Relaxed point defects in BaPd5 (P6/mmm)

Each is one defect in a periodic cell, named by the atoms that it adds and removes. Nearby atoms may have rearranged, and its site needn't be the most stable one. Unless it was free, the lattice is the bulk crystal's, which may come from another functional.

One interstitial H atom (Ba2HPd10), relaxed in PBEsol with the lattice free:
13
Lattice="2.7338 4.7352 0 2.7959 -4.771 0 0 0 -8.6881" pbc="T T T"
H 1.352 2.339 -8.321
Pd 1.352 2.339 -6.554
Pd 2.75 -0.046 -6.502
Pd 4.117 2.321 -6.502
Pd 2.81 -1.659 -4.369
Pd 2.69 1.567 -4.369
Ba 2.719 4.707 -4.364
Pd 2.75 -0.046 -2.242
Pd 1.352 2.339 -2.163
Pd 4.117 2.321 -2.242
Pd 2.64 -1.561 -0.04
Pd 2.86 1.469 -0.04
Ba 2.719 4.707 -0.039
